Relaxed surfaces of SrNi3 (R-3m)

Miller indices refer to the conventional cell with roughly a = 5.1 Å, c = 26.1 Å. A slab's termination, or an adsorbate's site, needn't be the most stable one. Unless it was free, the lattice is the bulk crystal's, which may come from another functional.

A (0001) slab (36 Ni and 12 Sr atoms, net moment 15.4 μB), relaxed in r2SCAN:
48
Lattice="5.1087 0 0 0 8.8484 0 0 0 31.7399" pbc="T T F"
Sr 2.554 1.573 8.009
Ni 0 0 8.114
Sr 0 5.827 8.098
Ni 0 1.524 9.849
Ni 1.293 3.709 9.918
Ni 3.816 3.709 9.918
Ni 2.554 5.867 9.925
Ni 1.3 8.086 9.861
Ni 3.809 8.086 9.861
Sr 2.554 1.465 11.715
Sr 0 5.909 11.748
Ni 0 0.009 11.815
Ni 0 2.97 11.765
Ni 2.554 7.353 11.765
Ni 2.554 4.417 11.859
Ni 0 1.503 13.7
Ni 1.249 3.664 13.725
Ni 3.86 3.664 13.725
Ni 2.554 5.932 13.728
Ni 1.301 8.103 13.701
Ni 3.808 8.103 13.701
Sr 2.554 1.469 15.204
Sr 0 5.904 15.2
Ni 0 2.952 15.874
Ni 2.554 7.371 15.866
Sr 0 0.005 16.536
Sr 2.554 4.419 16.54
Ni 1.253 2.22 18.039
Ni 3.855 2.22 18.039
Ni 0 4.391 18.012
Ni 1.306 6.659 18.015
Ni 3.803 6.659 18.015
Ni 2.554 8.82 18.04
Ni 2.554 1.465 19.925
Ni 0 5.906 19.88
Sr 0 0.009 20.025
Ni 0 2.971 19.974
Sr 2.554 4.414 19.992
Ni 2.554 7.353 19.975
Ni 0 4.456 21.815
Ni 1.262 6.614 21.821
Ni 3.847 6.614 21.821
Ni 1.255 2.237 21.879
Ni 3.854 2.237 21.879
Ni 2.554 8.8 21.891
Ni 2.554 1.474 23.626
Sr 2.554 4.497 23.642
Sr 0 8.751 23.731
